Relaxed point defects in LiInTe2 (I-42d)

Each is one defect in a periodic cell, named by the atoms that it adds and removes. Nearby atoms may have rearranged, and its site needn't be the most stable one. Unless it was free, the lattice is the bulk crystal's, which may come from another functional.

In in place of one Te atom (In13Li12Te23, charge +3), relaxed in r2SCAN+rVV10:
48
Lattice="3.2219 -9.6656 -6.2959 3.2219 9.6656 -6.2959 9.6656 -3.2219 6.2959" pbc="T T T"
Li 6.449 -3.356 -9.65
In 10.06 -0.468 -9.011
Te 4.746 -4.737 -7.969
Te 5.028 1.57 -8.048
Li 5.031 4.386 -8.037
Te 8.001 -1.842 -7.892
In 6.747 -6.063 -6.708
Li 9.614 3.172 -6.371
In 6.542 -0.037 -6.275
Li 9.706 -3.344 -6.25
In 12.983 -0.05 -6.217
Te 4.843 4.685 -4.884
Te 14.629 -4.849 -4.789
Te 4.779 -1.609 -4.814
Te 11.262 -1.659 -4.742
Te 8.24 1.517 -4.74
Te 8.093 -4.92 -4.637
In 3.99 -7.053 -3.822
In 6.57 3.164 -3.253
Li 9.76 -6.577 -3.198
In 12.907 -3.314 -3.235
In 6.406 -3.181 -3.213
Li 3.232 -0.04 -3.233
Li 9.754 -0.088 -3.105
Te 4.816 1.564 -1.704
Te 11.306 -11.313 -1.608
Te 4.785 -4.904 -1.645
Te 11.277 -4.913 -1.641
Te 1.679 -1.571 -1.625
Te 8.008 -1.58 -1.611
Te 11.439 1.515 -1.624
Te 8.095 4.842 -1.63
Te 8.131 -8.038 -1.524
In 9.648 -3.253 -0.106
Li 12.876 -0.278 -0.054
Li 6.499 0.128 -0.116
In 9.772 3.196 -0.092
Li 12.856 -6.432 -0.026
In 3.248 -3.168 0.051
Te 7.988 -4.88 1.452
Te 11.306 -1.727 1.529
Te 4.991 -1.56 1.482
Te 8.089 1.61 1.467
Te 11.458 -8.113 1.648
In 9.671 -0.059 3.022
In 9.645 -6.374 3.054
Li 6.504 -3.271 3.109
Li 9.615 -3.303 6.142

In in place of one Te atom (In13Li12Te23, charge -3), relaxed in r2SCAN+rVV10:
48
Lattice="3.2219 -9.6656 -6.2959 3.2219 9.6656 -6.2959 9.6656 -3.2219 6.2959" pbc="T T T"
Li 6.58 -3.241 -9.467
Li 6.021 3.429 -9.258
Te 4.938 -4.736 -7.949
Te 8.149 -1.724 -7.862
Te 4.793 1.561 -7.708
Li 3.326 -3.243 -6.346
Li 9.744 -3.214 -6.273
In 6.561 -0.13 -6.277
Li 3.213 3.278 -6.261
In 6.161 -6.679 -6.072
Te 8.145 -4.866 -4.837
Te 4.911 4.844 -4.797
In 4.087 -7.97 -4.676
Te 4.806 -1.634 -4.663
Te 11.332 -1.579 -4.745
Te 8.191 1.592 -4.744
Te 14.477 -4.936 -4.649
In 6.127 -9.524 -3.556
In 6.523 -3.34 -3.219
In 6.506 3.207 -3.154
Li 9.57 -6.446 -3.118
In 12.879 -3.222 -3.122
Li 9.79 0.025 -3.131
Li 3.297 0.087 -3.085
Te 11.368 -11.371 -1.673
Te 7.962 -8.136 -1.722
Te 4.836 -4.988 -1.678
Te 11.268 -4.904 -1.559
Te 8.079 -1.58 -1.636
Te 11.361 1.672 -1.56
Te 8.137 4.892 -1.583
Te 4.889 1.661 -1.548
Te 1.709 -1.236 -1.265
In 9.74 -9.594 -0.159
Li 6.535 -6.519 -0.105
Li 6.388 -0.083 -0.06
In 9.646 -3.224 0.002
In 3.431 -3.144 -0.019
In 9.597 3.136 0.04
Li 12.556 6.27 -0.028
Te 11.287 -7.927 1.504
Te 8.005 -4.866 1.527
Te 11.331 -1.599 1.556
Te 7.908 1.536 1.589
Te 4.981 -1.614 1.686
Li 6.537 -3.256 3.108
In 9.725 0.073 3.159
In 9.893 -6.199 3.251

Li in place of one In atom (In31Li33Te64, charge -2), relaxed in r2SCAN+rVV10:
128
Lattice="0 -12.8875 -12.5918 -12.8875 0 -12.5918 12.8875 0 -12.5918" pbc="T T T"
In -3.158 -12.765 -34.554
Li -0.078 -9.716 -34.582
Te -1.57 -11.25 -32.975
Li -3.162 -9.69 -31.507
In -0.008 -6.494 -31.481
Li 3.212 -9.734 -31.432
Te 1.65 -11.35 -29.997
Te -4.757 -11.295 -29.903
Te -1.643 -8.066 -29.871
Li 3.178 -12.825 -28.364
In 0.124 -9.755 -28.432
In -6.432 -9.687 -28.353
In 6.434 -9.679 -28.342
Li -3.216 -6.46 -28.326
Li 3.211 -6.464 -28.325
Te -8.053 -11.331 -26.763
Te -1.592 -11.331 -26.81
Te 4.846 -11.341 -26.751
Te -4.843 -8.014 -26.756
Te 1.584 -8.007 -26.755
Te -1.617 -4.879 -26.754
Li -6.456 -12.885 -25.172
In -9.69 -9.705 -25.167
In -3.189 -9.694 -25.228
In 3.219 -9.656 -25.219
In 9.644 -9.668 -25.174
Li -0.009 -6.456 -25.187
Li 6.438 -6.45 -25.175
Li -6.446 -6.449 -25.18
Li -0.007 -0.003 -25.144
Te -11.323 -11.289 -23.569
Te -4.878 -11.267 -23.62
Te 1.561 -11.279 -23.629
Te 7.987 -11.284 -23.626
Te -8.008 -8.07 -23.62
Te -1.561 -8.071 -23.615
Te 4.88 -8.074 -23.603
Te -4.885 -4.83 -23.619
Te 1.551 -4.844 -23.631
Te -1.576 -1.602 -23.569
In 3.229 -12.882 -22.056
In 3.215 -6.441 -22.05
Li -6.453 -9.679 -22.03
Li 0.003 -9.673 -22.039
Li 6.451 -9.676 -22.027
In -9.68 -6.467 -22.039
In 9.666 -6.465 -22.041
In -3.209 -6.437 -22.045
Li -6.443 -3.221 -22.032
Li 0.075 -3.186 -22.004
Li 6.423 -3.224 -22.026
In 3.142 -0.129 -21.962
Te -8.073 -11.252 -20.503
Te -1.625 -11.238 -20.47
Te 4.82 -11.231 -20.452
Te -11.266 -8.14 -20.463
Te -4.828 -8.104 -20.473
Te 1.601 -8.097 -20.466
Te -8.065 -4.794 -20.469
Te -1.625 -4.76 -20.472
Te -4.829 -1.645 -20.506
Te 8.066 -8.12 -20.447
Te 4.806 -4.783 -20.45
Te 1.548 -1.646 -20.389
Li -3.237 -9.675 -18.885
Li 3.211 -9.658 -18.882
In -6.445 -6.45 -18.887
In 0 -6.408 -18.895
In 6.437 -6.449 -18.91
Li -9.658 -3.223 -18.882
Li -3.215 -3.162 -18.856
Li 3.141 -3.208 -18.923
Li 9.667 -3.24 -18.883
In -6.409 -0.011 -18.904
Li -0.012 -0.009 -18.89
In 6.399 -0.002 -18.91
Te -1.66 -1.564 -17.394
Te -4.797 -11.303 -17.323
Te 1.653 -11.288 -17.312
Te -8.111 -8.06 -17.324
Te -1.668 -8.05 -17.33
Te 4.781 -8.053 -17.308
Te 8.101 -4.852 -17.312
Te -11.228 -4.85 -17.328
Te -4.777 -4.835 -17.332
Te 1.635 -4.84 -17.281
Te -8.097 -1.599 -17.315
Te 4.751 -1.614 -17.319
In -0.133 -3.163 -15.833
In 6.429 -3.216 -15.764
Li -3.193 -0.096 -15.759
In -0.015 -9.66 -15.745
Li -3.223 -6.438 -15.736
Li 3.21 -6.441 -15.734
In -12.877 -3.238 -15.743
In -6.437 -3.227 -15.749
Li -9.67 -0.01 -15.727
Li 9.66 -0.002 -15.729
Te -1.61 -11.324 -14.159
Te -4.845 -8.008 -14.179
Te 1.606 -8.016 -14.162
Te -8.053 -4.893 -14.181
Te -1.599 -4.904 -14.154
Te 4.838 -4.886 -14.166
Te -11.288 -1.571 -14.154
Te 1.58 -1.581 -14.215
Te 8.041 -1.566 -14.172
Te -4.861 -1.568 -14.143
Li -0.001 -6.449 -12.585
In -3.23 -3.254 -12.616
In -9.65 -3.229 -12.584
In 3.182 -3.213 -12.633
In 9.68 -3.189 -12.574
Li -0.005 -0.01 -12.626
Li 6.442 -0.011 -12.585
Te -1.557 -8.062 -11.03
Te -4.892 -4.836 -11
Te 1.557 -4.836 -11.018
Te -8.001 -1.611 -11.029
Te -1.568 -1.631 -11.035
Te 4.872 -1.635 -11.031
In -3.233 -0.02 -9.465
Li -0.006 -3.23 -9.443
Te -1.607 -4.804 -7.87
Te -4.83 -1.668 -7.865
Te 1.619 -1.661 -7.878
In -0.004 -0.006 -6.307
Te -1.659 -1.613 -4.72
